Relaxed structures: amorphous SiO2/HfO2 with an oxide layer of 75% Sc and 25% Na

Each slab has the added oxide between SiO2 below and HfO2 above. Learned potentials melted, quenched and relaxed it. DFT then relaxed only its middle, for up to 12 steps.

A slab (Hf24Na2O106Sc6Si24), relaxed in r2SCAN:
162
Lattice="10.5 0 0 0 10.5 0 0 0 28" pbc="T T F"
O 8.038 7.598 5.084
O 9.515 9.741 5.107
O 1.297 8.131 5.17
O 1.598 0.231 5.334
O 1.614 5.299 5.287
O 8.597 4.931 5.47
O 2.584 2.646 5.584
O 6.602 9.758 5.563
Si 8.099 9.102 5.714
Si 0.568 9.525 5.667
O 4.185 0.449 6.045
Si 8.619 6.443 6.048
Si 1.216 6.733 6.01
O 0.085 3.268 6.082
Si 1.607 3.85 6.092
Si 2.69 1.112 6.167
O 10.165 6.702 6.45
Si 9.147 3.828 6.545
O 7.977 2.748 6.711
Si 5.559 10.349 6.703
O 2.138 6.81 7.346
O 8.351 9.051 7.326
O 0.426 9.484 7.294
O 6.371 1.012 7.45
O 7.773 6.522 7.421
O 2.039 4.202 7.61
O 2.243 1.185 7.736
O 9.152 0.88 7.911
Si 7.746 1.691 7.907
O 5.19 9.317 7.935
O 9.245 4.48 8.054
Si 9.56 9.828 8.081
Si 2.451 5.575 8.358
Si 8.066 5.465 8.601
O 4.051 5.562 8.604
O 6.657 4.666 8.681
Si 2.547 1.154 9.296
O 7.454 2.143 9.437
Si 5.27 4.971 9.516
Si 5.05 9.809 9.494
O 4.047 0.579 9.574
O 9.67 9.357 9.62
O 1.58 5.674 9.693
O 1.443 0.168 9.907
O 2.275 2.609 9.934
O 8.559 5.984 10.058
O 6.524 10.251 10.159
O 4.89 3.597 10.275
O 4.475 8.577 10.344
O 1.381 8.166 10.392
Si 0.553 9.5 10.51
O 5.442 6.156 10.638
Si 7.172 1.194 10.716
Si 1.47 6.65 10.971
Na 7.794 8.436 11.146
Si 4.458 7.285 11.326
O 8.611 1 11.423
Si 2.08 2.85 11.536
Si 9.053 5.771 11.674
O 0.065 6.485 11.744
O 2.957 6.737 11.658
O 6.064 1.726 11.764
Si 4.964 2.969 11.794
O 0.687 2.017 11.876
O 0.055 9.949 11.99
O 3.51 2.278 12.115
O 1.762 4.273 12.173
Si 10.014 0.972 12.251
O 9.249 4.299 12.262
O 7.963 6.631 12.496
O 5.153 7.601 12.73
O 5.421 4.056 12.827
Sc 6.101 5.8 13.412
Sc 0.281 3.857 13.54
O 9.823 1.356 13.814
O 3.607 9.995 13.927
O 7.679 10.495 14.043
Sc 5.693 0.177 14.225
O 1.848 2.689 14.503
Sc 4.04 8.054 14.549
Na 8.305 7.614 14.656
Si 9.043 0.276 14.823
O 0.831 5.229 14.849
O 4.273 5.911 14.807
O 4.828 1.809 14.92
Sc 2.901 0.983 14.993
O 9.93 9.429 14.983
Sc 2.72 4.426 15.085
O 6.906 5.79 15.1
O 5.692 8.933 15.1
O 9.095 0.962 16.315
O 4.115 3.882 16.542
O 3.789 7.982 16.515
O 1.328 0.487 16.598
Hf 5.6 5.532 16.589
O 9.352 7.278 16.644
O 3.955 0.353 16.717
O 9.508 3.879 16.667
O 1.343 7.379 16.736
O 6.519 0.426 16.753
O 6.637 3.746 16.777
O 1.567 3.916 16.888
Hf 0.131 8.985 16.86
Hf 5.312 2.16 16.967
Hf 0.147 5.63 16.98
Hf 0.158 2.247 17.127
O 6.415 7.42 17.082
Hf 5.353 9.188 17.181
O 9.144 9.289 18.149
Hf 7.947 0.486 18.242
O 3.976 5.807 18.157
Hf 2.785 7.479 18.23
Hf 2.7 0.39 18.308
Hf 8.043 3.905 18.257
Hf 2.943 4.042 18.336
Hf 8.009 7.341 18.269
O 9.233 2.119 18.54
O 3.917 2.199 18.457
O 9.221 5.622 18.49
O 1.363 9.21 18.624
O 1.385 2.1 18.735
O 6.66 2.138 18.719
O 6.721 5.55 18.662
O 1.436 5.691 18.704
O 3.93 9.199 18.696
O 6.717 9.261 18.77
O 2.569 0.42 20.386
O 7.819 0.419 20.39
O 2.567 3.92 20.388
O 7.819 3.919 20.392
O 2.569 7.42 20.384
O 7.821 7.418 20.39
O 0.041 0.419 20.578
O 5.291 0.42 20.582
O 0.039 3.92 20.582
O 5.289 3.917 20.582
O 0.04 7.42 20.581
O 5.293 7.418 20.581
Hf 1.155 2.171 20.869
Hf 6.407 2.17 20.874
Hf 1.155 5.671 20.868
Hf 6.406 5.668 20.872
Hf 1.156 9.17 20.867
Hf 6.407 9.169 20.872
Hf 3.819 0.418 21.972
Hf 9.072 0.418 21.973
Hf 3.818 3.917 21.972
Hf 9.069 3.919 21.976
Hf 3.819 7.418 21.969
Hf 9.07 7.419 21.974
O 2.524 2.171 22.344
O 7.776 2.171 22.349
O 2.523 5.674 22.343
O 7.774 5.671 22.348
O 2.525 9.172 22.341
O 7.775 9.172 22.347
O 4.966 2.168 22.399
O 10.217 2.168 22.396
O 4.964 5.667 22.394
O 10.216 5.67 22.397
O 4.966 9.168 22.395
O 10.218 9.169 22.395

A slab (Hf24Na2O106Sc6Si24), relaxed in r2SCAN:
162
Lattice="10.5 0 0 0 10.5 0 0 0 29" pbc="T T F"
O 3.55 8.438 5.405
O 6.117 7.909 5.467
O 8.722 7.001 5.638
O 0.806 8.001 5.6
O 2.307 5.9 5.847
Si 2.321 7.546 6.028
O 5.354 0.035 6.065
O 6.654 5.325 6.108
Si 4.986 8.916 6.092
Si 7.18 6.887 6.198
O 6.625 2.439 6.469
Si 10.06 7.42 6.504
O 7.717 10.283 6.933
Si 6.469 0.862 6.989
O 0.992 3.598 7.041
Si 6.401 3.985 7.05
Si 1.484 5.181 7.095
O 0.138 6.085 7.265
O 4.889 4.062 7.62
O 2.421 7.739 7.642
O 9.618 8.591 7.556
O 7.299 7.582 7.683
O 4.834 8.659 7.698
Si 8.091 9.01 7.921
O 7.447 4.266 8.25
O 2.571 5.163 8.321
Si 1.266 2.675 8.375
O 0.709 1.144 8.488
Si 3.432 8.661 8.493
O 2.777 10.134 8.485
O 6.251 1.048 8.614
O 2.889 2.609 8.566
Si 3.678 4.028 8.687
O 7.739 9.599 9.401
Si 1.762 0.296 9.573
O 0.737 3.384 9.723
Si 7.757 3.812 9.763
Si 7.051 0.621 10.041
O 3.484 8.054 9.96
O 7.792 2.236 10.091
O 9.082 4.687 10.098
O 4.158 4.334 10.182
Na 7.522 7.092 10.464
O 0.658 10.108 10.56
O 2.94 0.605 10.723
O 6.706 4.579 10.731
O 5.584 0.461 10.829
Si 10.49 4.305 10.81
O 0.86 5.661 11.028
Si 5.219 4.923 11.236
O 5.255 6.588 11.201
Si 4.004 7.605 11.399
O 7.88 0.342 11.518
Si 4.246 0.157 11.603
O 0.723 8.057 12.069
O 4.441 9.013 12.119
Si 0.617 9.655 12.138
O 10.179 3.601 12.204
O 2.925 6.777 12.247
Si 1.302 6.583 12.28
O 7.47 8.271 12.404
Na 8.331 2.348 12.507
Si 8.135 9.729 12.638
O 4.982 4.388 12.694
O 9.723 9.901 12.911
O 4.107 0.889 13.042
O 1.719 10.377 13.055
O 2.084 2.578 13.245
Si 2.601 1.135 13.652
O 0.813 5.909 13.652
Sc 0.736 3.75 13.909
Sc 6.101 8.436 13.969
O 7.434 10.056 14.101
O 7.324 3.495 14.184
Hf 5.673 4.571 14.549
O 5.257 6.6 14.496
O 10.081 2.484 15.004
O 2.573 1.003 15.276
O 4.741 9.21 15.271
O 4.106 3.847 15.42
O 2.277 7.71 15.518
O 9.121 5.435 15.611
O 1.617 4.64 15.735
O 9.592 7.907 15.727
Hf 8.445 3.312 15.79
Hf 0.715 6.568 15.789
Hf 4.104 7.41 15.992
O 7.115 7.819 15.961
Sc 8.229 9.985 16.015
O 7.479 1.473 16.204
Si 8.445 6.835 16.168
O 6.675 4.777 16.393
Si 2.997 4.29 16.512
Sc 3.839 0.049 16.57
Sc 0.767 1.24 16.598
O 9.756 10.461 17.131
O 3.565 5.706 17.221
O 2.126 10.328 17.518
O 0.204 2.725 17.602
O 2.891 3.097 17.571
O 0.553 6.519 17.709
O 8.253 6.577 17.808
O 4.596 8.165 17.776
O 4.873 1.085 17.916
O 8.203 3.218 17.898
O 7.32 9.939 17.884
Hf 6.813 1.522 18.09
Sc 6.659 8.04 18.287
Hf 6.897 4.801 18.401
O 5.785 3.23 18.924
O 5.77 6.322 19.077
Hf 9.154 9.989 19.207
Hf 3.841 2.774 19.268
Hf 9.825 2.993 19.313
Hf 9.879 6.441 19.331
Hf 3.799 6.542 19.252
O 0.122 8.603 19.36
Hf 1.718 9.955 19.397
O 0.175 0.841 19.53
O 0.25 4.699 19.617
O 8.066 1.269 19.717
O 3.212 4.699 19.788
O 8.272 4.87 19.831
O 2.779 8.184 19.82
O 8.034 8.264 19.788
O 2.833 1.177 19.874
O 4.166 2.983 21.475
O 9.415 2.981 21.474
O 4.167 6.472 21.474
O 9.415 6.478 21.473
O 4.169 9.973 21.469
O 9.422 9.975 21.473
O 1.636 2.976 21.665
O 6.887 2.978 21.668
O 1.637 6.475 21.665
O 6.888 6.476 21.67
O 1.642 9.976 21.672
O 6.892 9.974 21.662
Hf 2.753 1.228 21.954
Hf 8.005 1.228 21.95
Hf 2.756 4.727 21.956
Hf 8.005 4.727 21.956
Hf 2.756 8.225 21.952
Hf 8.008 8.225 21.956
Hf 0.167 2.976 23.059
Hf 5.418 2.976 23.061
Hf 0.17 6.475 23.059
Hf 5.419 6.474 23.062
Hf 0.169 9.975 23.061
Hf 5.421 9.973 23.054
O 4.122 1.228 23.425
O 9.369 1.23 23.427
O 4.123 4.733 23.434
O 9.374 4.733 23.432
O 4.125 8.226 23.424
O 9.376 8.228 23.431
O 1.312 1.228 23.483
O 6.563 1.223 23.475
O 1.317 4.723 23.482
O 6.567 4.723 23.486
O 1.318 8.223 23.482
O 6.568 8.227 23.482

A slab (Hf24Na2O106Sc6Si24), relaxed in r2SCAN:
162
Lattice="10.5 0 0 0 10.5 0 0 0 29" pbc="T T F"
O 10.174 3.996 5.471
O 0.719 6.55 5.539
O 10.313 9.225 5.632
O 7.575 3.194 5.773
O 2.319 4.42 5.849
O 6.128 1.006 5.949
O 9.475 1.37 5.862
O 4.923 3.544 6.124
Si 0.816 5 6.103
Si 9.132 2.937 6.179
Si 0.765 8.012 6.242
O 2.261 8.677 6.303
Si 6.217 2.586 6.45
O 4.152 6.164 6.392
Si 10.264 0.127 6.516
O 5.412 8.695 6.526
Si 3.755 4.588 6.622
O 3.888 0.28 6.702
O 1.303 0.606 6.732
Si 5.433 10.312 6.843
Si 2.505 10.096 7.105
Si 4.936 7.294 7.268
O 0.504 5.069 7.701
O 6.242 6.45 7.715
O 9.269 3.171 7.784
O 0.287 7.834 7.787
O 9.679 10.195 7.979
O 6.409 2.52 8.075
O 8.171 8.088 8.136
O 3.454 4.271 8.186
O 6.099 10.469 8.326
Si 9.619 8.668 8.537
Si 9.75 4.507 8.569
O 4.032 7.667 8.572
O 8.523 5.543 8.695
Si 7.463 6.754 8.708
O 2.544 9.824 8.697
Si 6.594 1.3 9.136
O 8.141 1.083 9.408
Si 3.499 8.82 9.584
Si 3.116 4.41 9.78
O 0.234 1.369 9.882
O 10.263 3.974 10.032
O 2.238 5.74 10.074
O 6.775 7.152 10.07
O 9.561 9.277 10.128
O 2.245 3.115 10.196
Si 9.368 0.626 10.301
O 4.65 9.537 10.397
O 5.835 1.648 10.513
Si 0.721 2.751 10.673
O 4.422 4.563 10.764
O 0.227 7.199 10.814
O 2.676 8.172 10.886
Si 1.776 6.808 11.183
Si 9.794 8.327 11.542
Si 6.966 6.964 11.633
O 8.999 0.674 11.811
Si 5.297 1.585 12.04
O 6.672 5.396 11.963
O 8.472 7.472 11.965
O 3.842 0.932 12.229
O 0.65 2.429 12.237
Si 5.216 4.652 12.196
Sc 4.266 9.448 12.295
O 5.878 7.902 12.376
O 5.432 3.093 12.671
O 1.837 6.364 12.72
O 10.417 9.096 12.74
O 6.147 0.44 12.914
Sc 10.248 0.873 13.374
O 4.543 5.548 13.375
Na 10.346 6.992 13.796
Na 2.691 2.052 13.902
O 3.672 8.291 14.004
O 1.366 0.17 14.329
Si 6.814 0.182 14.411
O 8.401 0.536 14.397
Hf 5.739 7.423 14.364
Sc 2.839 6.168 14.453
O 7.534 6.573 14.622
O 6.406 9.198 14.887
O 10.087 2.578 14.975
O 2.19 4.358 15.175
O 3.885 0.32 15.447
O 9.88 5.47 15.362
Hf 2.484 9.505 15.362
O 6.326 1.281 15.52
Sc 8.147 2.312 15.518
Si 8.264 5.566 15.643
O 1.32 7.487 15.651
O 7.524 4.172 15.79
O 4.732 6.629 15.845
Hf 0.584 3.86 16.113
Sc 4.929 0.768 17.049
O 8.425 6.317 17.118
Hf 10.424 7.271 17.081
O 1.383 9.893 17.096
O 8.711 1.789 17.328
O 3.496 2.257 17.303
O 3.797 8.976 17.365
O 3.227 5.665 17.51
O 9.319 9.099 17.456
O 0.816 2.378 17.59
Hf 4.399 3.952 17.717
Hf 10.332 0.535 17.803
O 0.516 5.307 17.766
Hf 4.694 7.211 17.761
O 5.929 2.679 17.976
O 6.545 0.148 18.378
O 5.725 5.364 18.403
O 6.45 7.764 18.475
O 1.075 7.629 18.675
Hf 7.511 1.998 18.899
Hf 7.604 5.76 18.936
Hf 7.813 9.154 18.873
Hf 2.386 9.324 18.871
Sc 2.314 1.972 18.97
Hf 2.004 5.836 19.017
O 8.374 3.926 19.343
O 1.024 0.357 19.352
O 3.608 0.401 19.381
O 3.262 3.921 19.39
O 8.892 0.416 19.452
O 8.798 7.338 19.499
O 3.472 7.387 19.455
O 2.305 2.164 21.076
O 7.556 2.166 21.081
O 2.296 5.65 21.079
O 7.546 5.65 21.081
O 2.303 9.154 21.078
O 7.555 9.154 21.079
O 4.83 2.159 21.274
O 10.079 2.156 21.271
O 4.822 5.658 21.28
O 10.073 5.652 21.275
O 4.825 9.155 21.275
O 10.08 9.151 21.267
Hf 3.715 0.409 21.563
Hf 8.966 0.403 21.561
Hf 3.709 3.907 21.566
Hf 8.956 3.903 21.567
Hf 3.709 7.405 21.566
Hf 8.961 7.402 21.564
Hf 1.047 2.155 22.659
Hf 6.298 2.158 22.663
Hf 1.042 5.651 22.663
Hf 6.293 5.656 22.667
Hf 1.046 9.151 22.659
Hf 6.296 9.155 22.661
O 2.337 0.407 23.027
O 7.589 0.408 23.028
O 2.333 3.904 23.037
O 7.583 3.907 23.042
O 2.334 7.403 23.034
O 7.586 7.404 23.032
O 5.149 0.407 23.089
O 10.398 0.401 23.086
O 5.142 3.907 23.095
O 10.392 3.902 23.093
O 5.144 7.41 23.096
O 10.394 7.404 23.091

A slab (Hf24Na2O106Sc6Si24), relaxed in r2SCAN:
162
Lattice="10.5 0 0 0 10.5 0 0 0 28" pbc="T T F"
O 3.506 0.895 5.088
O 6.03 0.002 5.215
O 0.724 1.404 5.238
O 8.492 1.073 5.316
O 3.828 8.836 5.527
Si 4.524 10.298 5.751
Si 2.151 1.126 5.971
Si 9.848 1.529 6.095
O 7.426 4.479 6.144
O 1.508 7.546 6.088
Si 7.138 0.727 6.161
O 4.62 3.964 6.2
O 1.972 4.996 6.297
O 9.909 5.659 6.378
O 9.697 3.078 6.502
Si 2.565 8.672 6.571
O 6.497 2.115 6.731
O 1.912 10.171 6.692
Si 6.124 3.7 6.803
Si 8.919 4.444 6.85
Si 0.924 6.165 6.762
O 2.488 2.455 6.866
Si 3.104 3.962 6.867
O 7.571 10.186 7.344
O 4.598 0.019 7.389
O 9.974 0.565 7.408
O 3.237 8.404 8.045
Si 8.942 10.105 8.226
O 6.092 4.233 8.346
O 3.309 4.565 8.332
O 0.801 6.593 8.331
O 8.658 4.427 8.468
O 9.435 8.549 8.461
Si 4.135 9.627 8.674
O 5.622 8.995 8.914
Si 7.282 4.947 9.2
O 6.92 6.56 9.32
Si 0.154 7.777 9.251
O 1.091 9.036 9.682
O 8.594 0.029 9.777
O 3.39 10.384 9.843
Si 2.962 4.114 9.879
Si 6.094 7.854 9.919
O 1.393 3.645 10.086
O 10.179 6.876 10.519
O 3.762 2.813 10.552
O 4.664 7.481 10.57
Si 1.967 10.071 10.588
O 1.297 1.055 10.725
O 7.442 4.382 10.706
O 3.354 5.32 10.874
O 6.968 8.671 11.019
Si 0.91 2.546 11.208
Si 8.155 9.803 11.181
Si 4.324 6.352 11.663
O 9.313 8.851 11.814
O 9.991 2.575 11.878
Si 9.665 7.274 12.005
O 2.245 9.402 11.99
Si 7.275 5.154 12.108
O 5.846 5.896 12.08
Si 3.704 2.577 12.162
O 7.719 0.364 12.295
O 8.424 6.263 12.398
O 2.035 3.015 12.528
O 4.007 1.204 12.885
O 4.588 3.711 12.872
O 3.665 6.948 12.974
O 0.289 7.255 13.162
Na 5.948 9.182 13.178
Sc 9.054 1.495 13.282
O 7.166 4.057 13.337
Sc 1.378 9.033 13.628
O 10.415 0.073 13.694
Si 1.545 3.779 14.088
Si 5.693 3.769 14.06
O 0.091 4.414 14.057
O 2.492 4.998 14.503
Hf 4.06 0.875 14.938
Hf 3.877 6.459 14.905
O 5.533 7.624 14.917
O 2.327 10.365 14.853
O 5.622 2.463 14.996
O 5.342 4.992 15.021
Sc 0.358 6.264 15.008
O 1.879 2.543 15.099
O 9.263 2.015 15.244
Na 7.272 6.068 15.157
O 2.119 7.64 15.21
O 5.479 10.156 15.186
Sc 0.586 0.791 15.396
O 9.118 7.171 15.406
Hf 5.666 8.62 16.599
O 3.798 1.756 16.804
O 7.476 4.014 16.905
O 0.436 4.365 16.904
O 7.532 9.591 16.896
O 0.407 9.674 16.853
Hf 9.261 3.044 17.014
Sc 5.543 3.23 17.048
O 3.736 4.305 17.009
O 0.454 7.068 17.049
O 4.055 7.043 17.05
O 3.802 9.578 17.063
O 0.504 1.807 17.178
Hf 8.964 8.041 17.175
Hf 2.171 2.985 17.331
O 7.024 7.101 17.332
Hf 2.152 8.242 17.285
O 8.877 1.531 18.296
O 5.832 1.562 18.275
Hf 3.998 0.45 18.501
Sc 7.525 5.451 18.507
Hf 3.786 5.584 18.521
Hf 0.363 5.655 18.539
Hf 7.386 0.23 18.55
Hf 0.38 0.322 18.557
O 9.14 6.727 18.7
O 2.277 1.558 18.809
O 2.167 6.818 18.771
O 9.262 4.205 18.935
O 5.603 4.563 18.863
O 2.136 4.281 18.98
O 2.036 9.523 18.959
O 5.642 9.53 18.951
O 9.199 9.526 18.984
O 0.41 0.187 20.637
O 3.906 0.185 20.641
O 7.409 0.186 20.643
O 0.412 5.435 20.634
O 3.897 5.436 20.634
O 7.402 5.435 20.63
O 0.411 2.909 20.836
O 3.908 2.909 20.834
O 7.413 2.91 20.831
O 0.405 8.161 20.829
O 3.904 8.16 20.835
O 7.406 8.159 20.826
Hf 2.159 4.026 21.122
Hf 5.659 4.025 21.115
Hf 9.162 4.024 21.118
Hf 2.155 9.277 21.122
Hf 5.656 9.277 21.125
Hf 9.157 9.277 21.121
Hf 0.411 1.438 22.225
Hf 3.91 1.44 22.225
Hf 7.411 1.442 22.225
Hf 0.405 6.691 22.219
Hf 3.902 6.687 22.219
Hf 7.404 6.69 22.214
O 2.158 0.146 22.597
O 5.659 0.147 22.598
O 9.164 0.146 22.595
O 5.662 2.589 22.645
O 2.155 5.397 22.596
O 5.652 5.396 22.584
O 9.155 5.399 22.585
O 2.151 7.84 22.649
O 5.657 7.837 22.647
O 9.152 7.839 22.646
O 2.162 2.589 22.652
O 9.16 2.59 22.652

A slab (Hf24Na2O106Sc6Si24), relaxed in r2SCAN:
162
Lattice="10.5 0 0 0 10.5 0 0 0 29" pbc="T T F"
O 4.682 3.587 5.472
O 5.248 6.187 5.549
O 3.889 1.062 5.556
O 7.399 4.626 5.584
O 4.439 8.883 5.646
O 2.062 2.992 5.908
O 0.279 1.008 5.988
Si 5.783 4.693 5.967
Si 3.622 2.554 6.195
O 9.86 3.636 6.16
O 8.658 9.953 6.245
O 9.553 6.292 6.318
Si 5.192 7.603 6.344
Si 4.602 10.347 6.353
O 6.201 0.14 6.521
Si 0.587 2.57 6.48
Si 8.778 4.847 6.484
O 6.732 8.081 6.621
O 0.325 8.695 6.755
Si 10.162 10.208 6.786
Si 7.301 9.563 7.023
Si 10.303 7.266 7.409
O 5.727 4.439 7.559
O 4.367 7.405 7.714
O 3.867 2.398 7.814
O 4.069 10.345 7.898
O 8.222 4.952 8.031
O 1.017 6.368 8.025
O 0.714 2.523 8.096
O 10.142 0.188 8.34
O 7.586 9.566 8.626
Si 6.739 4.906 8.717
O 9.318 7.638 8.653
Si 4.22 1.172 8.84
Si 10.347 1.604 9.107
Si 4.479 6.776 9.187
O 5.851 1.345 9.301
O 5.97 6.146 9.28
O 8.717 1.975 9.437
O 3.18 5.844 9.431
Si 1.599 6.255 9.553
Si 8.425 8.581 9.613
O 6.794 3.772 9.855
Si 7.151 2.141 10.009
O 3.39 1.391 10.179
O 1.521 7.7 10.295
O 0.727 1.376 10.44
O 0.742 5.22 10.434
O 4.712 7.792 10.443
O 7.378 7.778 10.505
O 9.364 9.236 10.767
Si 2.134 0.972 11.156
O 2.488 9.886 11.219
Si 6.05 7.446 11.379
O 6.953 2.077 11.6
O 9.001 4.359 11.59
Si 1.903 8.468 11.669
Si 10.276 5.292 11.769
Na 5.29 0.385 11.854
O 9.691 6.814 11.943
O 6.205 5.984 11.998
Sc 7.15 4.205 12.055
Si 9.614 8.407 12.169
O 2.912 7.55 12.53
O 5.99 8.669 12.487
O 2.292 1.586 12.603
O 0.619 8.817 12.636
O 0.661 4.866 13.053
O 8.519 8.823 13.273
Si 6.987 9.164 13.695
O 6.702 0.225 13.883
O 7.251 3.775 14.006
Si 3.16 7.521 14.134
O 4.594 6.812 14.405
Sc 1.867 1.687 14.545
Sc 6.796 2.005 14.706
O 2.959 3.7 14.801
O 2.955 8.998 14.76
Hf 1.217 4.778 14.922
O 2.004 6.688 14.92
O 6.592 8.405 15.062
O 0.547 0.249 15.362
O 0.44 2.86 15.394
Si 5.722 7.127 15.521
Sc 8.266 4.481 15.619
O 9.986 5.446 15.71
O 6.785 5.932 15.849
Hf 1.258 8.89 15.911
O 8.301 2.241 16.027
O 3.09 1.43 16.052
O 10.002 8.103 16.077
O 5.644 2.33 16.295
Hf 3.859 3.287 16.534
Hf 10.017 1.447 16.68
O 4.96 7.345 16.959
O 2.057 4.682 17.23
Hf 9.923 6.707 17.426
O 1.573 7.363 17.492
O 8.734 0.04 17.576
O 4.848 4.843 17.571
O 8.449 4.935 17.622
O 1.621 9.969 17.603
Sc 6.877 0.909 17.716
O 5.106 10.355 17.742
Sc 3.268 0.622 17.872
O 8.16 7.557 17.945
Hf 3.322 6.253 17.969
Hf 6.65 6.088 18.072
O 10.442 2.6 18.313
O 3.173 2.561 18.433
O 7.334 2.329 18.889
Hf 1.585 3.787 19.105
O 10.287 7.746 19.219
O 3.349 7.814 19.241
Hf 8.751 9.186 19.179
Na 5.269 3.299 19.323
Hf 8.649 3.724 19.261
Hf 1.513 8.8 19.279
Hf 5.053 9.022 19.301
O 6.039 7.367 19.364
O 10.419 4.894 19.618
O 3.025 5.151 19.63
O 6.912 10.098 19.613
O 7.024 4.929 19.694
O 10.416 10.208 19.745
O 3.283 10.268 19.734
O 1.6 3.806 21.355
O 5.098 3.806 21.354
O 8.594 3.808 21.357
O 1.609 9.056 21.351
O 5.111 9.056 21.355
O 8.605 9.058 21.352
O 1.602 1.086 21.545
O 8.602 1.088 21.548
O 1.603 6.335 21.549
O 8.604 6.336 21.55
O 5.103 1.084 21.552
O 5.105 6.335 21.551
Hf 3.353 5.222 21.835
Hf 6.852 5.221 21.839
Hf 10.352 5.222 21.837
Hf 3.352 10.472 21.835
Hf 6.853 10.471 21.838
Hf 10.352 10.473 21.83
Hf 1.6 2.557 22.938
Hf 5.099 2.559 22.94
Hf 8.599 2.558 22.942
Hf 1.606 7.81 22.937
Hf 5.107 7.809 22.941
Hf 8.606 7.809 22.938
O 3.348 3.857 23.312
O 6.843 3.853 23.315
O 10.345 3.853 23.311
O 3.357 9.107 23.312
O 6.859 9.105 23.314
O 10.355 9.105 23.304
O 3.347 1.414 23.36
O 6.851 1.411 23.366
O 10.352 1.41 23.362
O 3.355 6.665 23.36
O 6.857 6.661 23.366
O 10.357 6.663 23.365

A slab (Hf24Na2O106Sc6Si24), relaxed in r2SCAN:
162
Lattice="10.5 0 0 0 10.5 0 0 0 29" pbc="T T F"
O 6.337 0.711 5.537
O 6.951 3.549 5.467
O 4.456 2.57 5.838
O 8.089 6.135 5.793
O 9.718 8.455 5.849
Si 6.037 2.273 5.978
O 7.079 8.586 6.019
O 1.895 8.942 6.001
O 0.237 0.528 6.144
Si 7.242 4.876 6.439
Si 8.378 7.651 6.385
Si 0.393 9.435 6.443
O 2.039 2.406 6.474
O 3.613 6.975 6.528
O 4.548 9.423 6.508
Si 6.135 9.835 6.458
O 5.799 5.492 6.833
Si 3.227 8.515 6.856
Si 0.662 1.818 7.05
O 9.952 2.892 6.965
Si 3.451 2.865 7.093
O 3.433 4.455 7.375
Si 4.321 5.8 7.399
O 6.229 2.314 7.576
O 8.01 4.345 7.784
O 8.595 7.397 7.972
O 6.647 10.227 7.956
O 0.296 9.447 8.056
Si 8.977 3.139 8.248
O 2.76 8.645 8.43
O 3.767 2.085 8.51
Si 6.831 1.205 8.577
O 0.946 1.65 8.661
O 8.358 1.677 8.679
O 4.397 6.359 8.895
Si 1.286 8.733 9.117
O 0.512 7.299 9.294
O 10 3.648 9.394
Si 9.355 7.296 9.432
O 5.907 1.445 9.906
Si 4.437 2.2 9.934
Si 0.742 2.707 9.935
O 4.724 3.773 10.229
Si 4.794 5.401 10.182
O 8.897 5.99 10.251
O 9.072 8.607 10.392
O 1.623 9.659 10.424
O 2.032 3.387 10.457
O 6.269 5.781 10.661
O 3.554 1.234 10.941
O 6.614 9.255 10.853
O 8.402 0.598 11.113
O 8.243 3.451 11.242
O 0.001 1.975 11.301
Si 8.14 9.52 11.339
Si 2.852 10.3 11.279
O 4.058 9.214 11.395
Si 8.801 4.994 11.522
O 3.934 5.884 11.5
Si 8.911 2.032 11.7
Si 5.525 9.259 12.031
O 10.305 4.916 12.15
Na 2.192 2.544 12.547
Sc 6.135 5.97 12.563
O 2.256 0.013 12.773
O 7.951 5.534 12.793
Si 3.225 6.006 12.931
O 5.901 7.913 12.938
O 8.283 9.232 12.963
Na 10.354 0.124 13.187
O 2.11 4.913 13.209
O 2.758 7.482 13.174
O 5.804 10.373 13.197
O 8.615 1.902 13.299
Si 0.535 4.786 13.554
O 4.475 5.497 13.94
O 0.49 3.292 14.206
Hf 2.6 9.165 14.233
O 0.576 8.872 14.366
Hf 6.874 9.127 14.446
Sc 7.366 2.216 14.737
O 0.064 5.726 14.834
O 6.045 3.723 14.942
O 4.654 8.689 15.117
Si 4.734 4.579 15.331
O 2.554 0.178 15.55
O 7.359 0.277 15.613
Hf 0.15 7.653 15.748
O 8.334 7.932 15.716
O 3.505 3.669 15.801
O 2.218 7.522 15.904
O 8.62 3.179 16.015
Sc 0.06 3.726 16.01
O 4.902 5.755 16.498
Hf 3.997 7.645 16.638
O 0.965 2.123 17.233
O 1.293 4.917 17.236
O 0.615 9.21 17.167
Hf 2.148 0.114 17.39
O 6.235 8.78 17.362
O 6.323 2.016 17.451
Sc 2.684 3.426 17.57
Hf 7.825 7.424 17.609
Hf 7.362 0.119 17.669
O 7.182 5.422 17.7
Hf 7.791 3.468 17.81
O 9.775 6.85 17.852
O 3.568 9.295 17.897
O 3.416 1.543 18.249
O 8.719 1.508 18.383
O 8.579 9.178 18.45
O 9.527 3.962 18.637
O 4.213 6.998 18.673
O 4.201 3.949 18.783
Hf 0.445 5.474 18.92
Hf 5.467 5.515 18.91
Hf 0.034 2.066 19.041
Sc 0.011 8.795 19
Hf 5.109 2.1 19.061
Sc 5.117 8.782 19.137
O 0.983 0.24 19.378
O 6.144 0.211 19.381
O 1.383 3.638 19.538
O 6.59 3.632 19.545
O 6.646 7.228 19.514
O 1.229 7.212 19.557
O 0.049 1.957 21.153
O 5.298 1.957 21.159
O 0.049 5.457 21.154
O 5.299 5.456 21.16
O 0.05 8.956 21.155
O 5.3 8.956 21.159
O 2.577 1.952 21.355
O 7.825 1.952 21.355
O 2.577 5.452 21.353
O 7.825 5.453 21.354
O 2.578 8.952 21.351
O 7.827 8.951 21.355
Hf 1.465 0.202 21.638
Hf 6.714 0.201 21.644
Hf 1.464 3.702 21.638
Hf 6.713 3.702 21.643
Hf 1.464 7.202 21.637
Hf 6.713 7.202 21.643
Hf 4.05 1.95 22.744
Hf 9.302 1.951 22.739
Hf 4.049 5.451 22.743
Hf 9.301 5.452 22.74
Hf 4.049 8.95 22.742
Hf 9.302 8.95 22.741
O 0.096 0.205 23.111
O 5.345 0.204 23.116
O 0.096 3.703 23.11
O 5.345 3.704 23.117
O 0.097 7.205 23.112
O 5.345 7.205 23.117
O 2.904 0.201 23.166
O 8.156 0.201 23.167
O 2.904 3.703 23.166
O 8.156 3.702 23.166
O 2.903 7.201 23.165
O 8.156 7.201 23.168
